Relaxed crystal structures

MoN2 (P-6m2), relaxed in r2SCANh:
{"group": "P-6m2", "cell": {"a": 2.896, "c": 3.861}, "sites": [["Mo", "1a", 0, 0, 0], ["N", "2h", "1/3", "2/3", 0.3203]]}

Sr3MoN4 (C2/c), relaxed in r2SCAN:
{"group": "C2/c", "cell": {"a": 17.855, "b": 10.307, "c": 9.899, "beta": 98}, "sites": [["Sr", "4e", 0, 0.0136, 0.25], ["Sr", "8f", 0.0219, 0.3392, 0.588], ["Sr", "8f", 0.1537, 0.2344, 0.0998], ["Sr", "8f", 0.1773, 0.1279, 0.4542], ["Sr", "8f", 0.1859, 0.4651, 0.7983], ["Mo", "4e", 0, 0.3346, 0.25], ["Mo", "8f", 0.1758, 0.1479, 0.7882], ["N", "8f", 0.0505, 0.2224, 0.3776], ["N", "8f", 0.065, 0.4335, 0.1568], ["N", "8f", 0.0978, 0.2536, 0.8359], ["N", "8f", 0.1396, 0.0023, 0.6921], ["N", "8f", 0.2348, 0.2468, 0.684], ["N", "8f", 0.2396, 0.0947, 0.9432]]}

TiMoN2 (P4/mmm), relaxed in r2SCAN:
{"group": "P4/mmm", "cell": {"a": 3.03, "c": 4.3}, "sites": [["Ti", "1a", 0, 0, 0], ["Mo", "1d", 0.5, 0.5, 0.5], ["N", "1b", 0, 0, 0.5], ["N", "1c", 0.5, 0.5, 0]]}
